Relaxed structures: amorphous Cu51N39Ti10

A learned potential made each cell by melting and quenching, and DFT then relaxed it at 0 K.

A cell of the glass, with its volume free (Cu51N39Ti10), relaxed in r2SCAN:
100
Lattice="10.8178 0 0 0 10.8178 0 0 0 10.8178" pbc="T T T"
N 1.813 0.076 0.05
Cu 8.142 7.902 0.234
N 0.967 5.964 0.252
Cu 3.705 0.55 0.407
Cu 3.529 3.106 0.48
N 0.096 3.25 0.646
N 5.974 7.378 0.599
Cu 5.52 9.169 0.654
Cu 1.322 1.815 0.813
Cu 9 10.455 0.759
Cu 7.762 4.363 0.874
N 8.368 6.251 1.126
Cu 4.141 6.94 1.082
N 5.393 0.115 1.238
Cu 6.722 1.425 1.227
Cu 1.781 7.452 1.19
Cu 9.659 2.21 1.544
Ti 1.051 4.58 1.583
Cu 1.695 9.957 1.685
N 7.841 2.727 1.861
N 2.882 4.026 1.924
Cu 6.598 6.339 2.1
N 9.534 0.461 2.349
Cu 4.698 1.157 2.658
N 4.763 6.194 2.672
Cu 6.426 10.117 2.674
N 1.899 8.465 2.806
Ti 9.2 6.319 2.878
Cu 2.351 2.597 3.074
N 0 5.243 3.101
Cu 4.235 4.43 3.23
Cu 9.029 9.655 3.215
Cu 0.292 0.763 3.29
Cu 7.698 3.943 3.282
Cu 0.899 6.925 3.275
Cu 8.332 1.285 3.58
N 9.933 7.999 3.554
N 7.54 5.766 3.755
Cu 3.222 9.297 3.79
N 4.276 2.482 3.882
N 7.232 9.335 4.189
Cu 4.293 6.872 4.35
N 1.642 1.367 4.393
Cu 7.089 7.489 4.423
Cu 0.605 9.042 4.358
Cu 10.405 4.331 4.642
Cu 5.874 3.097 4.822
N 7.392 2.014 5.009
N 4.85 4.894 5.012
Cu 5.619 9.811 4.986
Ti 3.331 1.431 5.215
N 3.884 10.403 5.214
Cu 9.459 7.731 5.341
Cu 0.516 2.268 5.527
Cu 8.141 10.22 5.554
Cu 6.525 5.328 5.717
Cu 8.183 3.473 5.891
N 3.606 7.416 6.02
N 1.231 9.303 6.173
N 10.173 3.486 6.323
Cu 3.979 3.879 6.268
Ti 3.103 9.232 6.491
Cu 10.561 10.399 6.45
Cu 5.375 7.519 6.615
Cu 6.929 1.243 6.665
N 7.995 5.08 6.907
N 8.916 0.185 7.04
N 3.527 2.225 7.038
N 9.602 7.221 7.117
Cu 3.083 6.04 7.207
Cu 7.75 6.965 7.276
Ti 0.556 7.764 7.301
Cu 9.695 2.012 7.524
Ti 9.982 5.201 7.456
N 1.125 5.987 7.671
N 6.511 8.072 7.961
Cu 5.561 9.609 8.244
Ti 4.288 1.027 8.328
N 3.601 9.996 8.29
N 6.272 0.716 8.412
Cu 3.42 3.486 8.618
Cu 7.636 4.564 8.711
Ti 8.184 0.106 8.84
N 3.459 5.329 8.978
N 0.995 8.349 9.062
N 9.473 1.403 9.342
N 9.537 4.882 9.27
Ti 1.937 6.476 9.542
Cu 6.22 2.301 9.618
Cu 5.188 5 9.602
Cu 6.161 7.356 9.601
Cu 10.119 8.883 9.624
Cu 9.977 3.136 9.774
Ti 2.432 9.381 9.753
N 4.164 2.074 9.907
Cu 0.163 0.477 9.969
N 8.414 9.476 10.099
N 6.666 4.018 10.183
N 3.105 7.802 10.57
Cu 9.907 6.056 10.753

A cell of the glass, with its volume free (Cu51N39Ti10), relaxed in r2SCAN:
100
Lattice="10.8706 0 0 0 10.8706 0 0 0 10.8706" pbc="T T T"
Cu 1.587 4.972 0.228
Cu 7.14 5.623 0.208
Cu 4.119 5.686 0.308
N 1.329 8.27 0.394
Cu 10.795 9.531 0.361
N 9.442 10.774 0.381
N 9.307 2.985 0.467
Cu 3.401 8.658 0.542
Cu 1.733 1.547 0.937
N 8.878 5.743 1.022
N 2.622 5.977 1.348
Ti 9.647 1.349 1.566
N 6.629 4.384 1.639
Cu 6.973 7.958 1.622
Cu 6.619 1.244 1.79
Cu 9.713 7.191 1.821
N 4.666 1.458 1.895
Cu 5.165 3.281 1.892
Ti 8.498 4.09 1.955
Cu 3.923 10.645 2.121
Ti 1.808 7.606 2.25
N 0.579 1.299 2.363
N 3.307 8.896 2.429
Cu 0.526 10.223 2.519
N 10.838 8.357 2.739
N 8.228 1.714 2.815
Cu 5.798 5.499 2.904
Cu 3.292 5.524 3.06
Cu 4.983 8.237 3.153
N 6.649 7.295 3.309
Cu 3.819 1.931 3.523
Cu 0.046 5.509 3.467
N 9.27 4.639 3.696
N 1.688 6.358 3.789
Cu 8.075 6.12 3.871
Cu 6.919 2.07 4.11
Cu 7.647 8.569 4.181
Ti 1.058 1.308 4.261
N 4.627 5.709 4.354
Cu 2.791 9.556 4.38
Cu 9.075 0.812 4.453
N 1.013 10.264 4.542
Ti 10.455 8.885 4.574
N 8.798 9.851 4.773
N 4.382 8.725 4.938
Cu 5.199 4.113 5
N 2.716 1.968 5.057
N 10.388 2.09 5.141
Ti 9.812 3.937 5.412
N 5.746 2.408 5.474
Cu 1.801 3.459 5.738
Ti 1.455 6.452 5.699
Ti 4.762 7.063 5.769
N 0.553 4.801 6.125
N 0.21 7.876 6.09
Cu 4.793 10.045 6.103
Ti 4.157 1.978 6.434
Cu 1.202 9.891 6.383
Cu 7.358 5.788 6.485
Cu 8.548 10.224 6.548
N 8.417 4.248 6.665
N 3.112 6.592 6.683
Cu 7.021 3.033 6.76
Cu 10.838 1.665 6.901
N 6.319 7.271 6.923
Cu 3.39 4.826 7.236
N 4.75 0.46 7.404
Cu 10.5 7.292 7.766
Cu 7.278 8.621 7.839
N 3.855 3.198 7.927
Cu 0.623 4.462 7.977
Cu 9.109 5.124 8.124
N 1.24 10.035 8.174
Cu 3.451 7.467 8.254
N 8.307 10.183 8.375
Cu 10.256 10.421 8.504
N 0.318 1.296 8.642
N 6.718 2.848 8.631
Cu 5.96 6.505 8.609
Cu 4.129 10.159 8.645
Cu 5.995 1.046 8.748
Cu 5.187 3.975 9.018
Cu 2.068 0.568 9.088
Cu 2.46 3.26 9.215
N 9.723 6.424 9.263
Cu 1.669 8.906 9.544
N 3.72 8.649 9.603
N 0.762 3.981 9.77
Cu 10.494 2.335 9.979
Cu 8.351 7.495 9.952
Cu 7.777 2.637 10.146
N 5.589 5.453 10.088
Cu 5.505 8.513 10.139
Ti 7.877 10.376 10.249
N 2.829 1.727 10.351
Cu 0.188 7.106 10.358
N 6.601 0.982 10.589
Cu 9.965 4.794 10.577
Cu 4.621 1.316 10.764
N 7.215 8.687 10.84

A cell of the glass, with its volume free (Cu51N39Ti10), relaxed in r2SCAN:
100
Lattice="10.7836 0 0 0 10.7836 0 0 0 10.7836" pbc="T T T"
N 10.171 6.5 0.341
Cu 3.816 9.857 0.337
Cu 8.05 0.067 0.408
Cu 2.293 1.517 0.725
Cu 1.103 6.154 0.988
Cu 3.768 7.231 1.093
N 5.175 8.499 1.054
Cu 0.888 10.165 1.104
Cu 10.104 8.173 1.32
Ti 3.422 3.988 1.414
N 8.336 4.325 1.498
Cu 6.86 7.451 1.453
N 2.717 5.783 1.75
N 2.615 9.693 1.82
N 7.715 10.451 2.15
Ti 9.442 5.823 2.182
Cu 5.688 9.995 2.156
N 2.973 2.324 2.329
Cu 9.244 2.87 2.336
N 8.58 7.56 2.326
N 5.037 4.156 2.386
N 10.658 9.514 2.485
Cu 3.513 0.35 2.591
Cu 9.478 0.238 2.659
Ti 6.951 4.559 2.791
Cu 7.204 1.27 2.972
N 6.098 6.499 2.957
Cu 1.326 2.066 3.138
Cu 4.306 5.856 3.114
N 5.267 0.737 3.23
Cu 2.794 8.629 3.342
N 10.27 1.751 3.37
Cu 7.936 9.076 3.417
N 0.015 5.54 3.517
Cu 1.701 6.321 3.491
Ti 4.944 2.641 3.651
N 6.861 2.911 3.868
N 8.213 5.43 4.127
Cu 0.27 8.674 4.114
N 3.323 7.036 4.271
Ti 6.949 6.816 4.607
Cu 8.39 3.536 4.821
Cu 9.604 6.582 4.811
Cu 5.271 0.218 4.997
N 1.725 1.665 5.039
Cu 0.558 4.698 5.124
N 7.956 8.384 5.161
Cu 2.564 10.735 5.231
Ti 10.569 1.715 5.254
N 4.437 3.026 5.512
Cu 2.797 5.756 5.608
Cu 4.334 7.832 5.81
Cu 9.38 9.438 5.847
N 9.975 3.44 5.869
Cu 5.11 4.715 5.927
N 10.594 7.871 5.869
N 5.722 6.472 6.056
N 3.203 9.273 6.163
Cu 6.845 9.482 6.234
Ti 2.663 2.837 6.3
N 10.313 0.164 6.412
Cu 1.491 8.514 6.393
N 1.742 4.555 6.684
N 5.733 0.149 6.763
Cu 5.596 2.223 6.803
Cu 9.063 4.529 7.053
Cu 1.142 0.673 7.318
Cu 9.559 6.944 7.274
Cu 1.383 6.169 7.641
Cu 4.257 9.767 7.631
Ti 6.534 6.983 7.728
N 2.625 1.735 7.817
Cu 9.487 0.175 8.041
Cu 0.467 3.774 7.979
N 8.066 5.799 8.059
N 6.913 8.856 8.114
Cu 7.001 4.179 8.319
N 1.481 7.923 8.36
N 6.538 2.314 8.504
Ti 6.385 0.312 8.573
Cu 3.281 7.542 8.718
Cu 8.422 2.276 8.95
N 5.034 6.945 8.966
Cu 3.316 0.616 9.237
Cu 2.598 3.01 9.217
Cu 1.369 9.599 9.195
N 10.078 3.109 9.285
N 8.253 0.253 9.39
Cu 8.386 9.048 9.446
N 4.883 10.27 9.51
Cu 5.153 2.888 9.569
Cu 0.264 7.29 9.636
Cu 0.337 1.661 9.711
Cu 4.462 5.381 9.69
Cu 8.736 6.312 9.799
Ti 5.736 8.417 9.98
N 1.46 0.303 10.313
N 3.794 3.819 10.38
N 7.476 7.698 10.439
Cu 9.242 3.901 10.712

A cell of the glass, with its volume free (Cu51N39Ti10), relaxed in r2SCAN:
100
Lattice="10.8489 0 0 0 10.8489 0 0 0 10.8489" pbc="T T T"
N 9.559 10.04 0.198
N 0.599 1.681 0.254
Cu 4.52 6.45 0.436
N 2.092 9.937 0.482
N 3.223 4.821 0.654
Cu 6.835 7.153 0.795
Cu 8.9 0.615 1.148
Cu 0.332 9.315 1.151
Cu 2.056 0.963 1.305
N 3.323 7.693 1.294
Cu 8.581 8.907 1.265
Cu 10.718 6.662 1.382
Cu 4.568 3.879 1.477
N 5.011 10.203 1.672
Cu 2.123 3.739 1.763
Cu 0.21 2.246 2.149
Cu 2.737 6.001 2.15
Cu 7.29 2.435 2.233
Ti 3.124 9.459 2.153
N 9.088 2.081 2.276
Cu 9.281 3.937 2.412
N 7.407 7.89 2.412
N 10.09 8.371 2.37
N 5.517 2.716 2.463
N 10.018 5.574 2.745
Ti 4.842 0.951 2.803
N 2.963 0.722 3.046
Ti 6.065 9.285 2.982
N 1.273 3.212 3.387
Cu 5.945 6.725 3.474
Ti 8.752 6.786 3.514
Cu 9.628 0.872 3.605
N 1.832 9.067 3.667
N 4.744 8.259 3.8
Ti 0.635 4.93 3.922
N 6.041 0.04 4.045
N 2.177 6.041 3.989
Cu 1.478 0.186 4.096
Ti 10.794 8.965 4.072
N 7.341 5.592 4.159
Cu 3.014 7.65 4.213
Cu 2.778 2.358 4.272
Cu 5.215 3.302 4.251
Cu 7.335 1.299 4.487
Cu 7.639 3.89 4.816
N 10.542 10.741 4.882
Cu 3.111 4.793 5.038
N 9.776 7.572 4.971
N 3.897 3.207 5.634
Cu 5.27 8.158 5.586
N 8.389 2.34 5.66
Cu 9.835 3.577 5.837
N 0.281 4.943 5.831
Cu 6.505 6.007 5.778
Cu 5.67 0.024 5.897
Ti 9.627 0.825 6.439
Ti 10.651 6.742 6.447
Cu 3.506 1.661 6.722
Cu 5.091 4.014 6.815
Cu 6.977 1.972 6.881
N 6.06 7.322 7.087
Cu 7.065 9.041 7.091
N 10.662 2.48 7.211
N 8.353 10.36 7.229
Cu 1.178 4.059 7.3
N 5.317 1.177 7.392
Cu 1.235 1.261 7.493
N 0.705 8.185 7.463
Cu 9.959 9.288 7.528
N 2.686 0.14 7.729
Cu 7.778 6.817 7.701
Cu 2.423 9.051 7.819
N 9.512 6.411 7.927
N 10.58 0.173 8.059
Cu 4.447 10.449 8.185
Cu 9.393 2.883 8.534
Cu 2.59 5.976 8.536
N 5.298 3.989 8.628
Cu 7.428 0.097 8.804
Ti 5.305 7.674 8.844
N 3.353 7.652 8.852
N 2.066 4.249 8.966
N 5.885 9.504 9.001
Cu 5.638 2.201 9.068
Cu 10.768 7.239 9.061
Cu 9.273 5.243 9.296
Cu 2.33 10.842 9.646
Cu 6.737 4.644 9.715
Cu 3.89 4.231 9.805
Cu 10.522 0.337 9.898
Cu 1.563 2.825 10.034
N 8.504 3.766 10.031
N 6.062 6.427 10.136
N 6.425 0.898 10.17
Cu 1.007 5.229 10.425
Cu 7.643 2.191 10.499
Ti 2.4 8.125 10.547
N 0.796 7.143 10.708
Cu 10.091 3.066 10.842
Cu 5.664 10.088 10.761

A cell of the glass, with its volume free (Cu51N39Ti10), relaxed in r2SCAN:
100
Lattice="10.675 0 0 0 10.675 0 0 0 10.675" pbc="T T T"
N 7.572 7.156 0.083
Cu 2.211 1.909 0.242
Cu 10.232 4.13 0.227
Cu 8.388 2.428 0.532
Cu 1.353 6.044 0.747
N 3.808 2.528 0.98
Cu 8.915 6.403 1.136
Cu 3.219 8.466 1.137
Cu 6.401 8.024 1.257
Cu 6.273 5.383 1.511
N 7.471 1.029 1.584
N 4.919 9.156 1.627
Cu 2.861 4.022 1.695
N 10.187 10.588 1.71
N 9.634 3.292 1.824
Ti 10.512 8.481 1.779
Cu 5.833 0.107 1.952
N 10.573 6.399 2.103
Cu 8.301 10.099 2.236
N 1.722 8.775 2.39
Cu 1.369 10.671 2.606
Cu 4.381 2.049 2.666
Ti 9.923 1.575 2.772
Cu 8.156 4.233 2.763
Ti 0.037 4.646 2.867
N 8.992 8.546 3.032
Cu 1.685 6.816 3.063
N 1.926 4.675 3.189
N 6.864 5.458 3.225
Cu 7.821 7.059 3.301
Cu 5.392 8.802 3.399
Cu 7.037 1.621 3.465
N 1 1.696 3.457
Cu 2.401 2.918 3.957
N 8.769 1.417 4.349
N 9.436 4.345 4.306
Cu 1.373 8.909 4.315
N 4.268 2.07 4.516
Cu 5.61 5.297 4.49
Cu 4.959 0.325 4.606
Cu 2.938 5.364 4.596
N 2.147 7.152 4.943
Cu 9.543 8.393 4.929
Cu 0.612 0.588 4.976
Cu 3.712 8.09 5.186
N 5.19 9.227 5.225
N 8.178 6.95 5.256
Cu 5.696 2.861 5.366
Cu 6.769 8.225 5.526
Ti 8.783 2.941 5.639
N 4.333 5.199 5.747
Cu 9.654 5.627 5.742
N 0.202 9.551 5.651
Cu 8.418 0.195 5.751
Cu 3.102 1.425 5.833
N 7.121 3.54 6.303
Cu 7.298 5.561 6.427
Cu 0.936 7.027 6.37
Cu 0.593 2.556 6.684
N 10.119 3.995 6.772
N 7.76 9.482 6.845
N 1.61 1.004 6.88
Cu 4.461 9.868 6.883
Cu 4.927 6.452 6.96
Cu 3.816 4.219 7.17
Cu 1.445 9.787 7.152
N 8.688 1.621 7.43
Cu 8.996 8.212 7.36
N 10.09 6.748 7.588
N 1.825 8.051 7.785
Cu 6.439 8.675 7.96
Cu 2.525 2.16 8.103
Cu 7.816 0.155 8.296
Ti 7.476 3.047 8.252
Ti 9.658 4.975 8.367
N 7.668 5.115 8.385
N 5.209 7.321 8.581
Cu 4.775 0.937 8.698
Cu 10.066 1.679 8.788
N 3.375 3.634 8.835
N 3.896 9.978 8.784
Ti 3.4 8.106 8.859
N 6.014 2.234 9.175
Ti 0.561 7.338 9.161
Cu 2.219 0.07 9.299
Cu 1.875 4.501 9.389
N 9.061 3.193 9.531
Ti 6.516 6.168 9.495
N 6.9 9.752 9.594
N 0.325 5.454 9.748
N 0.828 1.193 9.931
Cu 8.452 8.777 10.05
Ti 4.678 3.308 10.154
Cu 6.79 0.908 10.412
N 2.472 7.343 10.393
Cu 5.017 9.647 10.43
N 10.293 8.439 10.456
Cu 0.036 10.317 10.485
N 5.419 5.026 10.585
Cu 3.803 6.006 10.622
